Relaxed structures: C2/m CuAl(001) on Pnma CaZrO3(010)

4 cells of CuAl(001) on 3 of CaZrO3(010), with [010] along [101]; the film is strained by +1.7% and −2.3% in the plane and +0.2% along its normal. The learned potential PET-MAD placed the film on the substrate, for up to three pairs of terminations. DFT then relaxed up to 6 Å on each side of the interface, with the rest of the substrate held and the rest of the film rigid, and the same atoms of each slab alone.

The interface (60 Al, 30 Ca, 60 Cu, 90 O and 30 Zr atoms), relaxed in r2SCAN+rVV10:
270
Lattice="5.572 5.7655 0 -11.1439 5.7655 0 0 0 50.4" pbc="T T F"
O -2.251 2.58 7.402
O -6.107 5.459 7.402
O -0.535 5.459 7.402
O 5.037 5.459 7.402
O -7.823 8.345 7.402
O -2.251 8.346 7.402
Ca -5.712 3.229 7.582
Ca -0.14 3.229 7.582
Ca -8.215 6.112 7.581
Ca -2.643 6.112 7.581
Ca 2.929 6.112 7.581
Ca -5.712 8.995 7.582
O 1.045 1.763 8.922
O -3.831 4.645 8.92
O 1.741 4.645 8.92
O -4.527 7.529 8.922
O 1.045 7.529 8.922
O -3.831 10.41 8.92
Zr -2.805 2.892 9.338
Zr 2.767 2.892 9.338
Zr -11.123 5.776 9.338
Zr -5.551 5.776 9.338
Zr 0.021 5.776 9.338
Zr -2.805 8.657 9.338
O -1.749 1.065 9.761
O -6.605 3.946 9.758
O -1.034 3.946 9.758
O -7.321 6.83 9.761
O -1.749 6.83 9.761
O -6.605 9.712 9.758
Ca -0.058 2.579 11.386
O -3.382 3.131 11.38
O 2.19 3.131 11.38
Ca -8.301 5.461 11.386
Ca -2.729 5.461 11.386
Ca 2.843 5.461 11.386
O -10.547 6.013 11.38
O -4.976 6.013 11.38
O 0.596 6.013 11.38
Ca -5.63 8.345 11.386
Ca -0.058 8.345 11.386
O -3.382 8.896 11.38
O -1.69 1.151 12.91
O -6.668 4.034 12.91
O -1.096 4.034 12.91
O -7.261 6.916 12.91
O -1.69 6.916 12.91
O -6.668 9.799 12.91
Zr 0 0 13.364
Zr -2.786 2.883 13.364
Zr 2.786 2.883 13.364
Zr -5.572 5.766 13.364
Zr 0 5.766 13.364
Zr -2.786 8.648 13.364
O 1.096 1.732 13.818
O -3.882 4.615 13.818
O 1.69 4.615 13.818
O -4.476 7.498 13.818
O 1.096 7.498 13.818
O -3.882 10.38 13.818
O -2.189 2.644 15.364
Ca -5.497 3.185 15.364
Ca 0.075 3.185 15.364
O -6.169 5.527 15.364
O -0.597 5.527 15.364
O 4.975 5.527 15.364
Ca -8.433 6.067 15.364
Ca -2.861 6.067 15.364
Ca 2.711 6.067 15.364
O -7.761 8.409 15.364
O -2.189 8.409 15.364
Ca -5.497 8.95 15.364
O 1.096 1.732 16.909
O -3.882 4.615 16.909
O 1.69 4.615 16.909
O -4.476 7.498 16.909
O 1.096 7.498 16.909
O -3.882 10.38 16.909
Zr 0 0 17.363
Zr -2.786 2.883 17.363
Zr 2.786 2.883 17.363
Zr -5.572 5.766 17.363
Zr 0 5.766 17.363
Zr -2.786 8.648 17.363
O -1.69 1.151 17.818
O -6.668 4.034 17.818
O -1.096 4.034 17.818
O -7.261 6.916 17.818
O -1.69 6.916 17.818
O -6.668 9.799 17.818
Ca -0.075 2.581 19.363
O -3.383 3.122 19.363
O 2.189 3.122 19.363
Ca -8.283 5.464 19.363
Ca -2.711 5.464 19.363
Ca 2.861 5.464 19.363
O -10.547 6.004 19.363
O -4.975 6.004 19.363
O 0.597 6.004 19.363
Ca -5.647 8.346 19.363
Ca -0.075 8.346 19.363
O -3.383 8.887 19.363
O -1.688 1.153 20.937
O -6.679 4.039 20.876
O -1.086 4.025 20.935
O -7.274 6.932 20.877
O -1.677 6.899 20.893
O -6.665 9.793 20.918
Zr -5.584 5.765 21.333
Zr -2.78 8.626 21.336
Zr -2.803 2.887 21.367
Zr 2.778 2.876 21.361
Zr 0.02 5.755 21.366
Zr -5.567 11.519 21.36
O -4.49 7.517 21.724
O 1.096 1.73 21.831
O -3.891 4.63 21.77
O 1.715 4.633 21.787
O 1.089 7.5 21.826
O -3.875 10.374 21.805
O -6.2 5.608 23.309
Ca -2.852 6.001 23.33
O -2.157 8.35 23.319
Ca -5.477 8.908 23.299
O -2.253 2.754 23.387
Ca 0.028 3.124 23.386
Ca -5.51 3.167 23.404
O -0.594 5.53 23.411
O 4.979 5.503 23.372
Ca -8.459 6.007 23.381
Ca 2.736 6.082 23.391
O -7.732 8.404 23.395
O -4.331 7.346 24.646
O 1.557 4.456 24.695
O 1.254 1.56 24.816
O -4.002 4.483 24.772
O -4.07 10.213 24.792
O 1.188 7.37 24.853
Zr -5.522 5.798 25.248
Zr -2.815 8.69 25.248
Zr -0.01 0.03 25.345
Zr 2.745 2.915 25.308
Zr 0.05 5.763 25.345
Zr -2.846 2.889 25.389
O -1.639 1.218 25.479
O -6.776 4.13 25.469
O -1.208 4.108 25.825
O -1.555 7.007 25.846
O -7.118 7.047 25.89
O -6.835 9.929 25.901
Cu -1.378 1.313 27.628
Al -0.963 3.84 27.625
Cu -6.955 4.181 27.576
Al 3.891 4.507 27.649
Al -1.732 7.297 27.628
Al -6.753 6.857 27.672
Cu 1.454 4.207 27.793
Cu -4.229 7.088 27.815
Al 0.952 1.853 27.939
Al -4.652 4.73 27.997
Al 1.915 6.523 28.111
Al -3.666 9.419 28.142
Cu -2.894 2.938 28.82
Cu -5.396 11.255 28.818
Cu 0.144 8.334 28.865
Cu -2.638 5.499 29.015
Cu -0.162 5.743 28.964
Cu -8.464 5.792 29.001
Cu -8.202 8.412 29.011
Cu -5.723 8.643 29.065
Al -6.957 4.269 30.148
Al -1.429 1.405 30.196
Al 1.327 4.265 30.29
Al -4.252 7.129 30.294
Al -4.163 4.173 30.541
Al -9.778 7.091 30.534
Al -1.428 7.136 30.48
Al -6.983 10.041 30.502
Al -1.405 4.23 30.724
Al 1.346 7.142 30.739
Al -6.991 7.112 30.754
Al -4.214 10.056 30.766
Cu 0.029 2.725 31.945
Cu 2.816 5.627 31.929
Cu -2.744 8.498 31.944
Cu 2.572 2.993 32
Cu -5.534 5.587 31.952
Cu -2.987 5.861 31.983
Cu 5.329 5.887 32.02
Cu -0.229 8.749 31.972
Al -1.847 1.792 33.26
Al -3.881 3.884 33.314
Cu -1.469 4.278 33.287
Al -7.419 4.674 33.26
Al 0.939 4.674 33.26
Al -9.452 6.767 33.314
Al -1.095 6.767 33.314
Cu -7.041 7.16 33.287
Cu 1.317 7.16 33.287
Al -4.633 7.557 33.26
Al -6.667 9.65 33.314
Cu -4.255 10.043 33.287
Cu 0.072 2.696 34.566
Cu 2.599 2.939 34.645
Cu -5.5 5.578 34.566
Cu 2.858 5.578 34.566
Cu -2.973 5.822 34.645
Cu 5.386 5.822 34.645
Cu -2.714 8.461 34.566
Cu -0.187 8.705 34.645
Al -1.503 4.322 35.873
Al -7.075 7.205 35.873
Al 1.283 7.205 35.873
Al -4.289 10.088 35.873
Al -1.498 1.424 36.097
Al -7.07 4.307 36.097
Al 1.288 4.307 36.097
Al -4.284 7.189 36.097
Al 1.293 1.407 36.326
Al -4.279 4.29 36.326
Al 4.079 4.29 36.326
Al -1.493 7.172 36.326
Cu -2.807 2.791 37.55
Cu -8.379 5.674 37.55
Cu -0.021 5.674 37.55
Cu -5.593 8.556 37.55
Cu -0.279 3.034 37.631
Cu -5.851 5.916 37.631
Cu 2.507 5.916 37.631
Cu -3.065 8.799 37.631
Al -1.138 1.04 38.938
Cu 1.26 1.445 38.892
Al -6.71 3.923 38.938
Al 1.648 3.923 38.938
Cu -4.312 4.328 38.892
Cu 4.046 4.328 38.892
Al -1.912 4.737 38.878
Al -3.924 6.806 38.938
Cu -1.526 7.211 38.892
Al -7.484 7.62 38.878
Al 0.874 7.62 38.878
Al -4.698 10.502 38.878
Cu -2.787 2.751 40.159
Cu -0.264 3.019 40.174
Cu -8.359 5.634 40.159
Cu -0.001 5.634 40.159
Cu -5.836 5.902 40.174
Cu 2.522 5.902 40.174
Cu -5.573 8.517 40.159
Cu -3.05 8.785 40.174
Al 1.176 1.527 41.472
Al -4.396 4.409 41.472
Al 3.962 4.409 41.472
Al -1.61 7.292 41.472
Al -1.457 4.251 41.805
Al -7.029 7.134 41.805
Al 1.329 7.134 41.805
Al -4.243 10.016 41.805
Al -1.547 1.479 41.919
Al -7.119 4.362 41.919
Al 1.239 4.362 41.919
Al -4.333 7.245 41.919
Cu 2.702 2.812 42.983
Cu -3.123 3.089 43.042
Cu -2.87 5.694 42.983
Cu 5.488 5.694 42.983
Cu -8.695 5.972 43.042
Cu -0.337 5.972 43.042
Cu -0.084 8.577 42.983
Cu -5.909 8.855 43.042

The strained slab of C2/m CuAl(001) alone (60 Al and 60 Cu atoms), relaxed in r2SCAN+rVV10:
120
Lattice="5.572 5.7655 0 -11.1439 5.7655 0 0 0 28.8" pbc="T T F"
Cu -1.374 1.299 6.789
Al 0.995 1.74 6.788
Cu -6.946 4.182 6.79
Cu 1.412 4.182 6.789
Al -4.577 4.621 6.787
Al 3.781 4.622 6.788
Cu -4.16 7.065 6.789
Al -1.79 7.505 6.788
Al -0.947 3.725 6.945
Al -6.518 6.607 6.945
Al 1.839 6.608 6.945
Al -3.733 9.491 6.943
Cu -2.626 5.474 7.908
Cu -8.198 8.356 7.907
Cu 0.159 8.357 7.91
Cu -5.412 11.239 7.908
Cu -2.926 2.893 7.979
Cu -8.498 5.776 7.978
Cu -0.14 5.776 7.979
Cu -5.712 8.658 7.978
Al -1.456 1.375 9.269
Al -7.029 4.258 9.269
Al 1.33 4.257 9.269
Al -4.242 7.14 9.269
Al -4.221 4.234 9.508
Al -9.793 7.116 9.508
Al -1.435 7.115 9.508
Al -7.007 9.998 9.508
Al -1.44 4.252 9.752
Al -7.011 7.135 9.752
Al 1.347 7.135 9.753
Al -4.226 10.017 9.752
Cu 0.022 2.721 10.958
Cu 2.552 2.983 11.008
Cu -5.55 5.604 10.958
Cu 2.808 5.604 10.958
Cu -3.02 5.866 11.008
Cu 5.338 5.866 11.007
Cu -2.764 8.487 10.958
Cu -0.234 8.748 11.007
Al -1.861 1.787 12.265
Al -3.895 3.88 12.319
Cu -1.483 4.273 12.293
Al -7.433 4.67 12.265
Al 0.925 4.67 12.265
Al -9.466 6.763 12.319
Al -1.109 6.763 12.319
Cu -7.055 7.156 12.293
Cu 1.303 7.156 12.293
Al -4.647 7.553 12.265
Al -6.681 9.645 12.319
Cu -4.269 10.039 12.293
Cu 0.058 2.691 13.571
Cu -5.514 5.574 13.571
Cu 2.844 5.574 13.571
Cu -2.728 8.457 13.571
Cu 2.586 2.935 13.65
Cu -2.987 5.818 13.65
Cu 5.372 5.818 13.65
Cu -0.201 8.701 13.65
Al -1.517 4.318 14.878
Al -7.089 7.201 14.878
Al 1.269 7.201 14.878
Al -4.303 10.084 14.878
Al -1.512 1.419 15.103
Al -7.084 4.302 15.103
Al 1.274 4.302 15.103
Al -4.298 7.185 15.103
Al 1.279 1.403 15.331
Al -4.293 4.285 15.331
Al 4.065 4.285 15.331
Al -1.507 7.168 15.331
Cu -2.821 2.786 16.555
Cu -0.293 3.029 16.636
Cu -8.393 5.669 16.555
Cu -0.035 5.669 16.555
Cu -5.865 5.912 16.636
Cu 2.493 5.912 16.636
Cu -5.607 8.552 16.555
Cu -3.079 8.795 16.636
Al -1.152 1.036 17.943
Cu 1.246 1.441 17.898
Al -6.724 3.919 17.943
Al 1.634 3.919 17.943
Cu -4.326 4.324 17.898
Cu 4.032 4.324 17.898
Al -1.926 4.733 17.883
Al -3.938 6.802 17.943
Cu -1.54 7.206 17.898
Al -7.498 7.615 17.883
Al 0.86 7.615 17.883
Al -4.712 10.498 17.883
Cu -2.801 2.747 19.164
Cu -0.278 3.015 19.179
Cu -8.373 5.63 19.164
Cu -0.015 5.63 19.164
Cu -5.85 5.898 19.179
Cu 2.508 5.898 19.179
Cu -5.587 8.512 19.164
Cu -3.064 8.78 19.179
Al 1.162 1.522 20.477
Al -4.41 4.405 20.477
Al 3.948 4.405 20.477
Al -1.624 7.288 20.477
Al -1.471 4.247 20.81
Al -7.043 7.129 20.81
Al 1.315 7.129 20.81
Al -4.256 10.012 20.81
Al -1.561 1.475 20.924
Al -7.133 4.358 20.924
Al 1.225 4.358 20.924
Al -4.347 7.241 20.924
Cu 2.688 2.807 21.988
Cu -3.137 3.085 22.047
Cu -2.884 5.69 21.988
Cu 5.474 5.69 21.988
Cu -8.709 5.967 22.047
Cu -0.351 5.967 22.047
Cu -0.098 8.573 21.988
Cu -5.923 8.85 22.047

The interface (60 Al, 30 Ca, 60 Cu, 90 O and 30 Zr atoms), relaxed in r2SCAN+rVV10:
270
Lattice="5.572 5.7655 0 -11.1439 5.7655 0 0 0 50.4" pbc="T T F"
O -1.725 1.101 7.324
O -6.632 3.982 7.322
O -1.06 3.982 7.322
O -7.297 6.866 7.324
O -1.725 6.866 7.324
O -6.632 9.748 7.322
Zr -2.662 2.891 7.747
Zr -5.697 5.772 7.748
Zr -0.125 5.772 7.748
Zr 5.447 5.772 7.748
Zr -8.234 8.656 7.747
Zr -2.662 8.656 7.747
O 1.19 1.575 8.103
O -3.976 4.459 8.103
O 1.596 4.459 8.103
O -4.382 7.341 8.103
O 1.19 7.341 8.103
O -3.976 10.224 8.103
Ca -5.434 3.135 9.544
Ca 0.138 3.136 9.544
Ca -8.497 6.018 9.543
Ca -2.925 6.018 9.543
Ca 2.647 6.018 9.543
Ca -5.434 8.901 9.544
O -2.163 2.646 9.659
O -6.195 5.529 9.66
O -0.623 5.529 9.66
O 4.949 5.529 9.66
O -7.735 8.411 9.659
O -2.163 8.411 9.659
O 1.104 1.714 11.183
O -3.89 4.597 11.183
O 1.682 4.597 11.183
O -4.468 7.48 11.183
O 1.104 7.48 11.183
O -3.89 10.362 11.183
Zr -2.79 2.864 11.667
Zr -5.568 5.747 11.668
Zr 0.004 5.747 11.668
Zr -8.362 8.63 11.667
Zr -2.79 8.63 11.667
Zr -5.568 11.513 11.668
O -1.69 1.151 12.111
O -6.668 4.034 12.111
O -1.096 4.034 12.111
O -7.261 6.916 12.111
O -1.69 6.916 12.111
O -6.668 9.799 12.111
Ca -0.075 2.581 13.657
O -3.383 3.122 13.657
O 2.189 3.122 13.657
Ca -8.283 5.464 13.657
Ca -2.711 5.464 13.657
Ca 2.861 5.464 13.657
O -10.547 6.004 13.657
O -4.975 6.004 13.657
O 0.597 6.004 13.657
Ca -5.647 8.346 13.657
Ca -0.075 8.346 13.657
O -3.383 8.887 13.657
O -1.69 1.151 15.202
O -6.668 4.034 15.202
O -1.096 4.034 15.202
O -7.261 6.916 15.202
O -1.69 6.916 15.202
O -6.668 9.799 15.202
Zr 0 0 15.656
Zr -2.786 2.883 15.656
Zr 2.786 2.883 15.656
Zr -5.572 5.766 15.656
Zr 0 5.766 15.656
Zr -2.786 8.648 15.656
O 1.096 1.732 16.11
O -3.882 4.615 16.11
O 1.69 4.615 16.11
O -4.476 7.498 16.11
O 1.096 7.498 16.11
O -3.882 10.38 16.11
O -2.189 2.644 17.656
Ca -5.497 3.185 17.656
Ca 0.075 3.185 17.656
O -6.169 5.527 17.656
O -0.597 5.527 17.656
O 4.975 5.527 17.656
Ca -8.433 6.067 17.656
Ca -2.861 6.067 17.656
Ca 2.711 6.067 17.656
O -7.761 8.409 17.656
O -2.189 8.409 17.656
Ca -5.497 8.95 17.656
O 1.096 1.732 19.201
O -3.882 4.615 19.201
O 1.69 4.615 19.201
O -4.476 7.498 19.201
O 1.096 7.498 19.201
O -3.882 10.38 19.201
Zr 0 0 19.655
Zr -2.786 2.883 19.655
Zr 2.786 2.883 19.655
Zr -5.572 5.766 19.655
Zr 0 5.766 19.655
Zr -2.786 8.648 19.655
O -1.69 1.151 20.11
O -6.668 4.034 20.11
O -1.096 4.034 20.11
O -7.261 6.916 20.11
O -1.69 6.916 20.11
O -6.668 9.799 20.11
Ca -0.124 2.56 21.636
O 2.126 3.136 21.62
Ca -2.643 5.449 21.645
Ca 2.804 5.516 21.633
O -10.578 5.982 21.633
O 0.599 6.077 21.636
Ca -5.624 8.324 21.635
O -3.385 8.859 21.638
O -3.32 3.12 21.713
Ca -8.324 5.437 21.665
O -4.968 5.94 21.677
Ca -0.032 8.376 21.653
O -1.07 4.097 23.106
O -1.733 1.105 23.217
O -1.662 6.98 23.177
O -6.677 9.711 23.214
O -6.641 3.982 23.317
O -7.26 6.893 23.283
Zr 2.713 2.874 23.546
Zr 5.535 5.742 23.632
Zr -5.516 5.703 23.674
Zr 0.008 5.852 23.702
Zr -2.833 8.613 23.655
Zr -2.652 2.947 23.764
O -3.871 10.397 23.866
O 1.026 1.723 23.953
O 1.749 4.674 24.045
O -4.517 7.473 24.045
O 1.202 7.535 24.235
O -3.843 4.598 24.27
Ca -8.419 6.002 25.287
Ca -5.888 8.746 25.364
Ca 0.488 3.403 25.543
O -0.664 5.537 25.537
Ca 2.911 6.164 25.52
O -1.656 2.564 25.63
Ca -5.65 3.187 25.604
O 5.062 5.324 25.647
O -6.156 5.547 25.704
O -8.216 8.357 25.671
O -2.503 8.47 25.736
Ca -2.839 6.099 25.785
Al -3.347 8.874 27.374
Al -1.366 2.766 27.474
Al -6.422 5.868 27.524
Al -8.283 8.042 27.546
Al -5.68 10.941 27.467
Cu -0.717 5.345 27.652
Cu -3.642 2.474 27.927
Cu -8.829 5.574 27.963
Cu -5.791 8.498 28.092
Al 1.584 5.865 28.157
Al -0.259 7.766 28.415
Cu 0.856 3.656 28.558
Al -2.797 4.663 28.596
Cu -4.578 6.638 28.815
Cu 0.616 1.288 28.857
Cu 3.48 4.195 28.923
Cu 3.683 6.694 28.939
Cu -7.466 3.928 29.102
Cu -5.049 4.189 29.079
Cu -2.262 6.998 29.111
Al -0.592 5.536 30.213
Al -3.732 8.518 30.297
Al -3.616 2.597 30.384
Al -0.74 2.659 30.403
Al -9.119 5.605 30.375
Al -6.324 5.649 30.476
Al -6.424 8.5 30.451
Al 2.005 2.64 30.648
Al 2.192 5.392 30.635
Al 4.921 5.573 30.747
Al -3.559 5.671 30.91
Al -0.84 8.389 30.923
Cu -2.045 4.015 31.948
Cu -2.275 1.397 32.029
Cu 0.473 4.246 32.032
Cu -7.893 4.28 32.046
Cu 0.759 6.845 32.029
Cu -7.668 6.925 31.987
Cu -4.838 9.785 32.013
Cu -5.129 7.19 32.112
Cu 2.006 2.691 33.341
Al -3.944 3.088 33.314
Cu -3.566 5.574 33.341
Cu 4.792 5.574 33.341
Al -9.516 5.971 33.314
Al -1.158 5.971 33.314
Cu -0.78 8.457 33.341
Al -6.73 8.854 33.314
Al -0.406 2.298 33.368
Al -5.978 5.181 33.368
Al 2.38 5.181 33.368
Al -3.192 8.064 33.368
Cu -2.025 3.992 34.62
Cu -7.597 6.875 34.62
Cu 0.761 6.875 34.62
Cu -4.811 9.758 34.62
Cu -2.284 1.353 34.699
Cu -7.856 4.236 34.699
Cu 0.502 4.236 34.699
Cu -5.07 7.119 34.699
Al 1.971 2.736 35.927
Al -3.601 5.619 35.927
Al 4.757 5.619 35.927
Al -0.815 8.502 35.927
Al -3.595 2.72 36.151
Al -9.167 5.603 36.151
Al -0.809 5.603 36.151
Al -6.381 8.486 36.151
Al -0.805 2.704 36.38
Al -6.376 5.586 36.38
Al 1.981 5.586 36.38
Al -3.59 8.469 36.38
Cu 0.668 1.205 37.604
Cu -4.904 4.088 37.604
Cu 3.454 4.088 37.604
Cu -2.118 6.97 37.604
Cu -2.376 4.33 37.685
Cu -7.948 7.213 37.685
Cu 0.41 7.213 37.685
Cu -5.162 10.096 37.685
Cu -0.837 2.742 38.946
Al 1.563 3.151 38.931
Cu -6.409 5.625 38.946
Cu 1.949 5.625 38.946
Al -4.009 6.034 38.931
Al 4.349 6.034 38.931
Cu -3.623 8.507 38.946
Al -1.223 8.916 38.931
Al -3.235 2.337 38.992
Al -8.807 5.22 38.992
Al -0.449 5.22 38.992
Al -6.021 8.102 38.992
Cu 0.688 1.165 40.212
Cu -4.884 4.048 40.212
Cu 3.474 4.048 40.212
Cu -2.361 4.316 40.228
Cu -2.098 6.931 40.212
Cu -7.933 7.199 40.228
Cu 0.425 7.199 40.228
Cu -5.147 10.081 40.228
Al -0.921 2.823 41.526
Al -6.493 5.706 41.526
Al 1.865 5.706 41.526
Al -3.707 8.589 41.526
Al 2.018 2.665 41.859
Al -3.554 5.548 41.859
Al 4.804 5.548 41.859
Al -0.768 8.43 41.859
Al -3.644 2.776 41.973
Al -9.216 5.659 41.973
Al -0.858 5.659 41.973
Al -6.43 8.542 41.973
Cu -2.181 1.226 43.037
Cu -7.753 4.108 43.037
Cu 0.605 4.108 43.037
Cu -4.967 6.991 43.037
Cu 0.351 1.503 43.096
Cu -5.221 4.386 43.096
Cu 3.138 4.386 43.096
Cu -2.435 7.269 43.096

The interface (60 Al, 30 Ca, 60 Cu, 90 O and 30 Zr atoms), relaxed in r2SCAN+rVV10:
270
Lattice="5.572 5.7655 0 -11.1439 5.7655 0 0 0 50.4" pbc="T T F"
O -2.251 2.58 7.542
O -6.107 5.459 7.542
O -0.535 5.459 7.542
O 5.037 5.459 7.542
O -7.823 8.345 7.542
O -2.251 8.346 7.542
Ca -5.712 3.229 7.721
Ca -0.14 3.229 7.721
Ca -8.215 6.112 7.72
Ca -2.643 6.112 7.72
Ca 2.929 6.112 7.72
Ca -5.712 8.995 7.721
O 1.045 1.763 9.062
O -3.831 4.645 9.059
O 1.741 4.645 9.059
O -4.527 7.529 9.062
O 1.045 7.529 9.062
O -3.831 10.41 9.059
Zr -2.805 2.892 9.477
Zr 2.767 2.892 9.477
Zr -11.123 5.776 9.477
Zr -5.551 5.776 9.477
Zr 0.021 5.776 9.477
Zr -2.805 8.657 9.477
O -1.749 1.065 9.9
O -6.605 3.946 9.898
O -1.034 3.946 9.898
O -7.321 6.83 9.9
O -1.749 6.83 9.9
O -6.605 9.712 9.898
Ca -0.058 2.579 11.525
O -3.382 3.131 11.519
O 2.19 3.131 11.519
Ca -8.301 5.461 11.525
Ca -2.729 5.461 11.525
Ca 2.843 5.461 11.525
O -10.547 6.013 11.52
O -4.976 6.013 11.52
O 0.596 6.013 11.52
Ca -5.63 8.345 11.525
Ca -0.058 8.345 11.525
O -3.382 8.896 11.519
O -1.69 1.151 13.049
O -6.668 4.034 13.049
O -1.096 4.034 13.049
O -7.261 6.916 13.049
O -1.69 6.916 13.049
O -6.668 9.799 13.049
Zr 0 0 13.504
Zr -2.786 2.883 13.504
Zr 2.786 2.883 13.504
Zr -5.572 5.766 13.504
Zr 0 5.766 13.504
Zr -2.786 8.648 13.504
O 1.096 1.732 13.958
O -3.882 4.615 13.958
O 1.69 4.615 13.958
O -4.476 7.498 13.958
O 1.096 7.498 13.958
O -3.882 10.38 13.958
O -2.189 2.644 15.503
Ca -5.497 3.185 15.503
Ca 0.075 3.185 15.503
O -6.169 5.527 15.503
O -0.597 5.527 15.503
O 4.975 5.527 15.503
Ca -8.433 6.067 15.503
Ca -2.861 6.067 15.503
Ca 2.711 6.067 15.503
O -7.761 8.409 15.503
O -2.189 8.409 15.503
Ca -5.497 8.95 15.503
O 1.096 1.732 17.049
O -3.882 4.615 17.049
O 1.69 4.615 17.049
O -4.476 7.498 17.049
O 1.096 7.498 17.049
O -3.882 10.38 17.049
Zr 0 0 17.503
Zr -2.786 2.883 17.503
Zr 2.786 2.883 17.503
Zr -5.572 5.766 17.503
Zr 0 5.766 17.503
Zr -2.786 8.648 17.503
O -1.69 1.151 17.957
O -6.668 4.034 17.957
O -1.096 4.034 17.957
O -7.261 6.916 17.957
O -1.69 6.916 17.957
O -6.668 9.799 17.957
Ca -0.075 2.581 19.503
O -3.383 3.122 19.503
O 2.189 3.122 19.503
Ca -8.283 5.464 19.503
Ca -2.711 5.464 19.503
Ca 2.861 5.464 19.503
O -10.547 6.004 19.503
O -4.975 6.004 19.503
O 0.597 6.004 19.503
Ca -5.647 8.346 19.503
Ca -0.075 8.346 19.503
O -3.383 8.887 19.503
O -6.678 4.044 21.038
O -7.239 6.923 21.006
O -1.669 6.938 21.016
O -6.686 9.812 21.018
O -1.705 1.14 21.087
O -1.109 4.03 21.054
Zr -2.819 2.878 21.488
Zr -5.567 5.755 21.5
Zr 0 5.766 21.483
Zr -8.353 8.612 21.478
Zr -2.798 8.639 21.505
Zr -5.546 11.501 21.487
O 1.067 1.749 21.883
O 1.678 4.604 21.93
O -4.491 7.512 21.946
O -3.87 4.618 21.98
O 1.091 7.486 22.03
O -3.853 10.399 21.995
Ca 0.088 3.151 23.418
O -2.209 2.674 23.496
O -0.635 5.526 23.482
O 5.029 5.506 23.487
O -6.093 5.566 23.514
Ca 2.749 6.016 23.477
O -7.788 8.368 23.479
O -2.252 8.436 23.511
Ca -2.922 6.054 23.61
Ca -5.502 8.869 23.64
Ca -5.527 3.168 23.662
Ca -8.406 5.959 23.675
O 1.584 4.488 24.85
O 1.147 1.599 24.939
O -4.386 7.352 25.027
O -3.953 4.458 25.241
O 1.16 7.369 25.265
Zr -2.65 2.821 25.449
Zr 2.732 2.915 25.403
Zr -0.021 5.692 25.394
O -4.013 10.236 25.364
Zr -0.125 0.076 25.456
Zr -5.614 5.792 25.521
Zr -2.701 8.628 25.531
O -6.663 3.997 25.615
O -6.709 9.752 25.644
O -1.828 1.01 25.706
O -1.718 6.803 25.681
O -7.312 6.888 25.714
O -0.98 3.906 25.823
Cu -4.094 4.212 27.441
Cu 1.198 7.335 27.476
Cu -4.214 10.209 27.501
Cu -1.383 6.985 27.606
Cu -7.168 7.164 27.638
Cu -6.814 9.839 27.577
Cu -1.508 4.358 27.66
Cu -9.667 7.013 27.697
Al 2.709 5.746 28.664
Al -0.081 2.814 28.787
Al -5.751 2.992 28.767
Al 2.628 2.972 28.828
Al -5.622 5.73 28.772
Al -2.911 8.596 28.772
Al -2.931 5.734 28.935
Al 5.436 5.774 28.859
Al -2.851 2.798 29.085
Al 0.017 5.684 29.107
Al -8.37 5.649 29.228
Al -5.609 8.506 29.16
Cu -1.392 1.3 30.43
Cu -1.598 7.304 30.446
Cu 1.166 1.546 30.522
Cu -6.924 4.161 30.474
Cu 1.421 4.19 30.467
Cu -4.409 4.425 30.525
Cu 3.958 4.435 30.458
Cu -4.156 7.064 30.48
Cu -2.89 2.858 31.728
Al -0.48 3.258 31.73
Cu -0.099 5.747 31.73
Al -6.057 6.147 31.716
Al 2.312 6.142 31.711
Al -3.259 9.022 31.702
Al -2.503 5.347 31.805
Cu -8.455 5.741 31.779
Al -8.076 8.234 31.778
Al 0.275 8.219 31.775
Cu -5.674 8.632 31.759
Al -5.298 11.106 31.78
Cu -1.346 1.275 33.029
Cu -6.918 4.158 33.029
Cu 1.44 4.158 33.029
Cu -4.132 7.041 33.029
Cu 1.181 1.519 33.108
Cu -4.391 4.402 33.108
Cu 3.967 4.402 33.108
Cu -1.605 7.285 33.108
Al -2.922 2.902 34.336
Al -8.493 5.785 34.336
Al -0.136 5.785 34.336
Al -5.708 8.668 34.336
Al -0.13 2.886 34.56
Al -5.702 5.769 34.56
Al 2.656 5.769 34.56
Al -2.916 8.652 34.56
Al 2.661 2.869 34.789
Al -2.911 5.752 34.789
Al 5.447 5.752 34.789
Al -0.125 8.635 34.789
Cu -1.439 4.253 36.012
Cu -7.011 7.136 36.012
Cu 1.347 7.136 36.012
Cu -4.225 10.019 36.012
Cu -1.697 1.613 36.094
Cu -7.269 4.496 36.094
Cu 1.089 4.496 36.094
Cu -4.483 7.379 36.094
Al -3.318 3.309 37.344
Al -8.89 6.191 37.344
Al -0.532 6.191 37.344
Al -6.104 9.074 37.344
Al 0.221 2.518 37.398
Cu 2.632 2.912 37.372
Al -5.351 5.401 37.398
Al 3.007 5.401 37.398
Cu -2.94 5.794 37.372
Cu 5.418 5.794 37.372
Al -2.565 8.284 37.398
Cu -0.154 8.677 37.372
Cu -1.668 1.59 38.7
Cu -1.402 4.202 38.652
Cu -7.24 4.473 38.7
Cu 1.118 4.473 38.7
Cu -6.974 7.084 38.652
Cu 1.384 7.084 38.652
Cu -4.454 7.356 38.7
Cu -4.188 9.967 38.652
Al 2.583 2.928 39.898
Al -2.989 5.81 39.898
Al 5.369 5.81 39.898
Al -0.203 8.693 39.898
Al -2.991 2.952 40.155
Al -8.563 5.835 40.155
Al -0.205 5.835 40.155
Al -5.777 8.718 40.155
Al -0.185 2.937 40.398
Al -5.757 5.819 40.398
Al 2.601 5.819 40.398
Al -2.971 8.702 40.398
Cu 1.289 1.398 41.675
Cu -4.283 4.281 41.675
Cu 4.075 4.281 41.675
Cu -1.81 4.599 41.743
Cu -1.497 7.163 41.675
Cu -7.381 7.482 41.743
Cu 0.976 7.482 41.743
Cu -4.595 10.365 41.743
Al -0.689 0.565 42.751
Al -6.261 3.448 42.751
Al 2.097 3.448 42.751
Al -3.475 6.33 42.751
Al -2.647 2.568 42.907
Cu -0.268 2.997 42.881
Al -8.219 5.451 42.907
Al 0.139 5.451 42.907
Cu -5.84 5.879 42.881
Cu 2.518 5.879 42.881
Al -5.433 8.334 42.907
Cu -3.054 8.762 42.881
